Relaxed structures from a DFT study of Cp adsorbed on Si-terminated CoSi2(111)

They can include metastable forms and reference structures, such as a clean host or a free molecule. Learned potentials proposed many of the starting structures, and made any amorphous part.

A slab (C5Co36H5Si72), relaxed in rev-vdW-DF2 with the first 54 atoms held:
118
Lattice="11.3475 0 0 -5.6737 9.8272 0 0 0 27.5" pbc="T T F"
Si 0 2.184 6
Si 3.783 2.184 6
Si 7.565 2.184 6
Si -1.891 5.46 6
Si 1.891 5.46 6
Si 5.674 5.46 6
Si -3.782 8.735 6
Si 0 8.735 6
Si 3.783 8.735 6
Co 1.891 1.092 6.772
Co 5.674 1.092 6.772
Co 9.456 1.092 6.772
Co 0 4.368 6.772
Co 3.783 4.368 6.772
Co 7.565 4.368 6.772
Co -1.891 7.643 6.772
Co 1.891 7.643 6.772
Co 5.674 7.643 6.772
Si 0 0 7.544
Si 3.783 0 7.544
Si 7.565 0 7.544
Si -1.891 3.276 7.544
Si 1.891 3.276 7.544
Si 5.674 3.276 7.544
Si -3.783 6.552 7.544
Si 0 6.552 7.544
Si 3.783 6.552 7.544
Si 1.891 1.092 9.088
Si 5.674 1.092 9.088
Si 9.456 1.092 9.088
Si 0 4.368 9.088
Si 3.783 4.368 9.088
Si 7.565 4.368 9.088
Si -1.891 7.643 9.088
Si 1.891 7.643 9.088
Si 5.674 7.643 9.088
Co 0 0 9.861
Co 3.783 0 9.861
Co 7.565 0 9.861
Co -1.891 3.276 9.861
Co 1.891 3.276 9.861
Co 5.674 3.276 9.861
Co -3.783 6.552 9.861
Co 0 6.552 9.861
Co 3.783 6.552 9.861
Si 0 2.184 10.633
Si 3.783 2.184 10.633
Si 7.565 2.184 10.633
Si -1.891 5.46 10.633
Si 1.891 5.46 10.633
Si 5.674 5.46 10.633
Si -3.782 8.735 10.633
Si 0 8.735 10.633
Si 3.783 8.735 10.633
Si -1.86 3.258 12.188
Si 1.925 3.269 12.191
Si 5.702 3.256 12.188
Si -3.753 6.534 12.19
Si 0.034 6.536 12.192
Si 3.804 6.538 12.179
Si -5.653 9.805 12.196
Si -1.85 9.806 12.191
Si 1.919 9.803 12.179
Co 0.034 2.174 12.931
Co 3.809 2.166 12.93
Co 7.59 2.169 12.941
Co -1.864 5.444 12.94
Co 5.699 5.441 12.937
Co -3.748 8.722 12.931
Co 1.915 5.449 12.954
Co 0.03 8.715 12.956
Co 3.801 8.716 12.976
Si 1.913 1.079 13.702
Si 5.698 1.077 13.695
Si 9.479 1.081 13.68
Si 0.023 4.356 13.713
Si 3.803 4.357 13.694
Si 7.585 4.355 13.7
Si -1.867 7.631 13.712
Si 1.91 7.629 13.735
Si 5.696 7.629 13.678
Si 0.029 2.176 15.241
Si 3.8 2.169 15.238
Si -1.89 5.435 15.238
Si -3.753 8.725 15.241
Si 7.581 2.185 15.255
Si 5.703 5.435 15.251
Si 1.923 5.456 15.277
Si 0.033 8.728 15.28
Si 3.749 8.691 15.322
Co 1.912 1.081 16.011
Co 5.688 1.084 15.987
Co 9.48 1.091 15.957
Co 0.019 4.353 16.023
Co 3.801 4.35 15.988
Co 7.583 4.357 16.015
Co -1.875 7.632 16.021
Co 5.702 7.63 15.954
Co 1.85 7.597 16.118
Si -0.048 6.506 16.643
Si -5.661 9.817 16.63
Si 7.585 0.05 16.737
Si -1.876 3.257 16.668
Si 1.909 3.259 16.674
Si 5.678 3.262 16.667
Si 3.85 6.517 16.736
Si -3.777 6.552 16.668
Si -1.883 9.825 16.677
C 1.824 7.588 18.225
C 3.172 6.951 18.557
C 1.948 9.075 18.556
H 0.986 7.105 18.753
H 3.126 5.999 19.105
H 1.102 9.512 19.105
C 3.96 8.036 19.178
C 3.283 9.211 19.178
H 9.351 0.336 19.535
H 4.982 7.901 19.534

A slab (C5Co36H5Si72), relaxed in rev-vdW-DF2 with the first 54 atoms held:
118
Lattice="11.3475 0 0 -5.6737 9.8272 0 0 0 27.5" pbc="T T F"
Si 0 2.184 6
Si 3.783 2.184 6
Si 7.565 2.184 6
Si -1.891 5.46 6
Si 1.891 5.46 6
Si 5.674 5.46 6
Si -3.782 8.735 6
Si 0 8.735 6
Si 3.783 8.735 6
Co 1.891 1.092 6.772
Co 5.674 1.092 6.772
Co 9.456 1.092 6.772
Co 0 4.368 6.772
Co 3.783 4.368 6.772
Co 7.565 4.368 6.772
Co -1.891 7.643 6.772
Co 1.891 7.643 6.772
Co 5.674 7.643 6.772
Si 0 0 7.544
Si 3.783 0 7.544
Si 7.565 0 7.544
Si -1.891 3.276 7.544
Si 1.891 3.276 7.544
Si 5.674 3.276 7.544
Si -3.783 6.552 7.544
Si 0 6.552 7.544
Si 3.783 6.552 7.544
Si 1.891 1.092 9.088
Si 5.674 1.092 9.088
Si 9.456 1.092 9.088
Si 0 4.368 9.088
Si 3.783 4.368 9.088
Si 7.565 4.368 9.088
Si -1.891 7.643 9.088
Si 1.891 7.643 9.088
Si 5.674 7.643 9.088
Co 0 0 9.861
Co 3.783 0 9.861
Co 7.565 0 9.861
Co -1.891 3.276 9.861
Co 1.891 3.276 9.861
Co 5.674 3.276 9.861
Co -3.783 6.552 9.861
Co 0 6.552 9.861
Co 3.783 6.552 9.861
Si 0 2.184 10.633
Si 3.783 2.184 10.633
Si 7.565 2.184 10.633
Si -1.891 5.46 10.633
Si 1.891 5.46 10.633
Si 5.674 5.46 10.633
Si -3.782 8.735 10.633
Si 0 8.735 10.633
Si 3.783 8.735 10.633
Si 3.808 0.01 12.196
Si -1.861 3.267 12.184
Si 1.922 3.271 12.18
Si 5.694 3.264 12.189
Si 0.043 6.527 12.196
Si 3.805 6.536 12.19
Si 7.567 6.52 12.192
Si -5.643 9.814 12.183
Si 1.916 9.814 12.186
Co 0.028 2.175 12.931
Co 7.593 2.175 12.924
Co -1.873 5.45 12.92
Co -3.756 8.711 12.923
Co 0.023 8.722 12.929
Co 3.81 8.729 12.928
Co 3.805 2.205 12.993
Co 1.938 5.438 12.981
Co 5.665 5.432 12.967
Si 1.907 1.078 13.671
Si 5.698 1.085 13.688
Si 9.475 1.086 13.69
Si 0.017 4.359 13.687
Si 7.579 4.357 13.703
Si -1.869 7.63 13.697
Si 1.913 7.635 13.701
Si 5.691 7.632 13.701
Si 3.793 4.362 13.828
Si -0.009 2.161 15.234
Si 7.611 2.164 15.224
Si -1.884 5.451 15.229
Si -3.764 8.706 15.227
Si 0.017 8.731 15.241
Si 3.803 8.753 15.223
Si 3.777 2.211 15.327
Si 1.921 5.427 15.308
Si 5.672 5.438 15.279
Co 1.894 1.056 15.944
Co 5.692 1.099 15.978
Co 9.471 1.081 16.008
Co -0.001 4.355 15.97
Co 7.574 4.359 16.006
Co -1.878 7.631 16.006
Co 1.9 7.643 16
Co 5.704 7.627 16.008
Co 3.788 4.38 16.328
Si 5.746 3.247 16.649
Si 3.8 6.673 16.624
Si -1.876 9.811 16.634
Si 7.568 -0.001 16.68
Si 1.789 3.202 16.734
Si -1.889 3.273 16.676
Si -3.757 6.539 16.688
Si 0 6.543 16.659
Si -5.664 9.81 16.665
C 3.077 4.459 18.328
C 4.434 3.979 18.516
H 2.773 5.48 18.578
C 2.146 3.332 18.672
H 5.242 4.672 18.771
C 4.327 2.636 19.098
C 3.017 2.267 19.175
H 1.212 3.559 19.196
H 5.18 2.016 19.368
H 2.649 1.299 19.515

A slab (C5Co36H5Si72), relaxed in rev-vdW-DF2 with the first 54 atoms held:
118
Lattice="11.3475 0 0 -5.6737 9.8272 0 0 0 27.5" pbc="T T F"
Si 0 2.184 6
Si 3.783 2.184 6
Si 7.565 2.184 6
Si -1.891 5.46 6
Si 1.891 5.46 6
Si 5.674 5.46 6
Si -3.782 8.735 6
Si 0 8.735 6
Si 3.783 8.735 6
Co 1.891 1.092 6.772
Co 5.674 1.092 6.772
Co 9.456 1.092 6.772
Co 0 4.368 6.772
Co 3.783 4.368 6.772
Co 7.565 4.368 6.772
Co -1.891 7.643 6.772
Co 1.891 7.643 6.772
Co 5.674 7.643 6.772
Si 0 0 7.544
Si 3.783 0 7.544
Si 7.565 0 7.544
Si -1.891 3.276 7.544
Si 1.891 3.276 7.544
Si 5.674 3.276 7.544
Si -3.783 6.552 7.544
Si 0 6.552 7.544
Si 3.783 6.552 7.544
Si 1.891 1.092 9.088
Si 5.674 1.092 9.088
Si 9.456 1.092 9.088
Si 0 4.368 9.088
Si 3.783 4.368 9.088
Si 7.565 4.368 9.088
Si -1.891 7.643 9.088
Si 1.891 7.643 9.088
Si 5.674 7.643 9.088
Co 0 0 9.861
Co 3.783 0 9.861
Co 7.565 0 9.861
Co -1.891 3.276 9.861
Co 1.891 3.276 9.861
Co 5.674 3.276 9.861
Co -3.783 6.552 9.861
Co 0 6.552 9.861
Co 3.783 6.552 9.861
Si 0 2.184 10.633
Si 3.783 2.184 10.633
Si 7.565 2.184 10.633
Si -1.891 5.46 10.633
Si 1.891 5.46 10.633
Si 5.674 5.46 10.633
Si -3.782 8.735 10.633
Si 0 8.735 10.633
Si 3.783 8.735 10.633
Si -1.863 3.291 12.192
Si 1.914 3.255 12.184
Si 5.701 3.256 12.183
Si -3.758 6.541 12.19
Si 0.021 6.541 12.189
Si 3.806 6.537 12.186
Si -5.632 9.803 12.196
Si -1.871 9.803 12.18
Si 1.896 9.8 12.196
Co 0.017 2.174 12.92
Co 3.804 2.164 12.93
Co 7.599 2.174 12.922
Co 1.914 5.44 12.924
Co 5.693 5.44 12.928
Co 3.806 8.722 12.929
Co -1.871 5.482 12.967
Co -3.741 8.706 12.981
Co -0.007 8.706 12.993
Si 1.907 1.082 13.686
Si 5.694 1.086 13.67
Si 9.479 1.08 13.696
Si 0.016 4.361 13.703
Si 3.797 4.355 13.69
Si 7.584 4.359 13.701
Si 1.909 7.627 13.688
Si 5.692 7.63 13.701
Si -1.881 7.638 13.829
Si 0.011 2.182 15.228
Si 3.797 2.204 15.234
Si 7.6 2.183 15.227
Si 1.931 5.43 15.223
Si 5.669 5.434 15.223
Si 3.796 8.724 15.24
Si -1.873 5.473 15.279
Si -3.74 8.726 15.308
Si -0.026 8.727 15.327
Co 5.707 1.109 15.943
Co 1.901 1.101 15.968
Co 9.474 1.087 16.005
Co 0.013 4.365 16.006
Co 3.799 4.361 16.008
Co 7.595 4.351 16.008
Co 1.895 7.625 15.978
Co 5.679 7.637 16
Co -1.898 7.633 16.327
Si 0.062 6.504 16.647
Si 7.469 6.476 16.624
Si 1.913 9.823 16.633
Si 0.008 0.005 16.658
Si 3.795 0.127 16.73
Si -1.868 3.26 16.688
Si 1.895 3.276 16.675
Si 5.694 3.277 16.664
Si 3.785 6.55 16.68
C -2.323 8.214 18.326
C -1.23 7.279 18.517
H -3.359 7.968 18.575
C -1.812 9.584 18.667
H -1.427 6.233 18.771
C -0.119 8.043 19.096
H 3.199 0.453 19.192
C -0.453 9.363 19.172
H 0.844 7.613 19.365
H 5.874 0.339 19.511

A slab (C5Co36H5Si72), relaxed in rev-vdW-DF2 with the first 54 atoms held:
118
Lattice="11.3475 0 0 -5.6737 9.8272 0 0 0 27.5" pbc="T T F"
Si 0 2.184 6
Si 3.783 2.184 6
Si 7.565 2.184 6
Si -1.891 5.46 6
Si 1.891 5.46 6
Si 5.674 5.46 6
Si -3.782 8.735 6
Si 0 8.735 6
Si 3.783 8.735 6
Co 1.891 1.092 6.772
Co 5.674 1.092 6.772
Co 9.456 1.092 6.772
Co 0 4.368 6.772
Co 3.783 4.368 6.772
Co 7.565 4.368 6.772
Co -1.891 7.643 6.772
Co 1.891 7.643 6.772
Co 5.674 7.643 6.772
Si 0 0 7.544
Si 3.783 0 7.544
Si 7.565 0 7.544
Si -1.891 3.276 7.544
Si 1.891 3.276 7.544
Si 5.674 3.276 7.544
Si -3.783 6.552 7.544
Si 0 6.552 7.544
Si 3.783 6.552 7.544
Si 1.891 1.092 9.088
Si 5.674 1.092 9.088
Si 9.456 1.092 9.088
Si 0 4.368 9.088
Si 3.783 4.368 9.088
Si 7.565 4.368 9.088
Si -1.891 7.643 9.088
Si 1.891 7.643 9.088
Si 5.674 7.643 9.088
Co 0 0 9.861
Co 3.783 0 9.861
Co 7.565 0 9.861
Co -1.891 3.276 9.861
Co 1.891 3.276 9.861
Co 5.674 3.276 9.861
Co -3.783 6.552 9.861
Co 0 6.552 9.861
Co 3.783 6.552 9.861
Si 0 2.184 10.633
Si 3.783 2.184 10.633
Si 7.565 2.184 10.633
Si -1.891 5.46 10.633
Si 1.891 5.46 10.633
Si 5.674 5.46 10.633
Si -3.782 8.735 10.633
Si 0 8.735 10.633
Si 3.783 8.735 10.633
Si -1.867 3.256 12.182
Si 1.919 3.256 12.183
Si 5.697 3.29 12.192
Si -3.758 6.539 12.19
Si 0.026 6.537 12.185
Si 3.81 6.543 12.189
Si -5.65 9.803 12.179
Si -1.888 9.802 12.195
Si 1.933 9.801 12.196
Co 0.027 2.165 12.931
Co 3.812 2.173 12.92
Co 7.58 2.174 12.923
Co -1.865 5.44 12.926
Co 1.915 5.441 12.926
Co 0.021 8.723 12.929
Co 5.696 5.481 12.968
Co -3.786 8.705 12.98
Co 3.828 8.708 12.995
Si 1.912 1.081 13.69
Si 5.688 1.08 13.696
Si 9.475 1.087 13.671
Si 0.02 4.355 13.692
Si 3.801 4.36 13.704
Si 7.582 4.36 13.7
Si -1.875 7.63 13.7
Si 1.907 7.627 13.691
Si 5.694 7.637 13.828
Si 0.011 2.202 15.235
Si 3.799 2.181 15.227
Si 7.557 2.183 15.228
Si -1.86 5.434 15.221
Si 1.877 5.428 15.227
Si 0.013 8.723 15.241
Si 5.68 5.471 15.28
Si -3.8 8.726 15.307
Si 3.832 8.725 15.327
Co 9.445 1.105 15.943
Co 1.905 1.1 15.973
Co 5.68 1.086 16.004
Co 7.558 4.35 16.005
Co 0.004 4.359 16.009
Co 3.791 4.362 16.007
Co -1.875 7.636 15.996
Co 1.907 7.622 15.981
Co 5.7 7.632 16.321
Si -3.671 6.476 16.621
Si 3.737 6.502 16.647
Si 1.882 9.82 16.636
Si 3.789 0.005 16.656
Si 0.005 0.123 16.728
Si 1.902 3.273 16.675
Si 5.664 3.259 16.687
Si 9.451 3.276 16.665
Si 0.008 6.546 16.68
C 6.117 8.205 18.324
C 5.021 7.272 18.512
H -4.195 7.957 18.575
C 5.608 9.575 18.667
H 5.218 6.226 18.767
C 3.913 8.037 19.092
H 0.598 0.443 19.193
C 4.249 9.356 19.169
H 2.948 7.609 19.36
H 9.269 0.332 19.507

A slab (C5Co36H5Si72), relaxed in rev-vdW-DF2 with the first 54 atoms held:
118
Lattice="11.3475 0 0 -5.6737 9.8272 0 0 0 27.5" pbc="T T F"
Si 0 2.184 6
Si 3.783 2.184 6
Si 7.565 2.184 6
Si -1.891 5.46 6
Si 1.891 5.46 6
Si 5.674 5.46 6
Si -3.782 8.735 6
Si 0 8.735 6
Si 3.783 8.735 6
Co 1.891 1.092 6.772
Co 5.674 1.092 6.772
Co 9.456 1.092 6.772
Co 0 4.368 6.772
Co 3.783 4.368 6.772
Co 7.565 4.368 6.772
Co -1.891 7.643 6.772
Co 1.891 7.643 6.772
Co 5.674 7.643 6.772
Si 0 0 7.544
Si 3.783 0 7.544
Si 7.565 0 7.544
Si -1.891 3.276 7.544
Si 1.891 3.276 7.544
Si 5.674 3.276 7.544
Si -3.783 6.552 7.544
Si 0 6.552 7.544
Si 3.783 6.552 7.544
Si 1.891 1.092 9.088
Si 5.674 1.092 9.088
Si 9.456 1.092 9.088
Si 0 4.368 9.088
Si 3.783 4.368 9.088
Si 7.565 4.368 9.088
Si -1.891 7.643 9.088
Si 1.891 7.643 9.088
Si 5.674 7.643 9.088
Co 0 0 9.861
Co 3.783 0 9.861
Co 7.565 0 9.861
Co -1.891 3.276 9.861
Co 1.891 3.276 9.861
Co 5.674 3.276 9.861
Co -3.783 6.552 9.861
Co 0 6.552 9.861
Co 3.783 6.552 9.861
Si 0 2.184 10.633
Si 3.783 2.184 10.633
Si 7.565 2.184 10.633
Si -1.891 5.46 10.633
Si 1.891 5.46 10.633
Si 5.674 5.46 10.633
Si -3.782 8.735 10.633
Si 0 8.735 10.633
Si 3.783 8.735 10.633
Si -1.861 3.256 12.195
Si 1.922 3.254 12.191
Si 5.707 3.257 12.178
Si -3.744 6.532 12.192
Si 0.029 6.535 12.187
Si 3.816 6.537 12.191
Si -5.641 9.808 12.195
Si -1.855 9.804 12.192
Si 1.923 9.811 12.195
Co 0.026 2.166 12.946
Co 3.811 2.159 12.944
Co -1.855 5.443 12.935
Co 1.911 5.449 12.924
Co 5.71 5.448 12.944
Co -3.752 8.717 12.941
Co 0.033 8.713 12.935
Co 3.811 8.722 12.946
Co 7.593 2.168 12.954
Si 1.915 1.077 13.708
Si 5.698 1.076 13.694
Si 9.479 1.079 13.718
Si 0.027 4.353 13.715
Si 3.805 4.355 13.651
Si 7.591 4.355 13.694
Si -1.864 7.628 13.709
Si 1.918 7.628 13.715
Si 5.698 7.63 13.708
Si -1.852 5.444 15.247
Si 1.901 5.454 15.238
Si 0.034 8.71 15.247
Si 0.024 2.172 15.265
Si 3.817 2.17 15.28
Si 7.579 2.177 15.291
Si 5.703 5.437 15.279
Si -3.753 8.718 15.256
Si 3.806 8.721 15.265
Co 3.788 4.365 15.904
Co 1.911 1.075 16.01
Co 5.698 1.069 15.979
Co 9.479 1.08 16.023
Co 0.03 4.356 16.026
Co 7.598 4.36 15.979
Co -1.857 7.624 16.013
Co 1.917 7.624 16.026
Co 5.698 7.634 16.01
Si -1.874 3.276 16.681
Si 1.933 3.272 16.675
Si -3.755 6.542 16.659
Si 0.023 6.539 16.709
Si 3.807 6.518 16.673
Si -5.653 9.815 16.686
Si -1.87 9.809 16.657
Si 1.9 9.813 16.682
Si 5.659 3.286 16.783
C 5.618 3.317 18.767
H 6.558 2.801 19.022
H 4.134 1.618 19.089
H 6.256 5.482 19.084
C 4.358 2.675 19.212
C 5.484 4.725 19.211
C 3.549 3.628 19.765
C 4.247 4.897 19.765
H 2.546 3.464 20.156
H 3.847 5.833 20.155
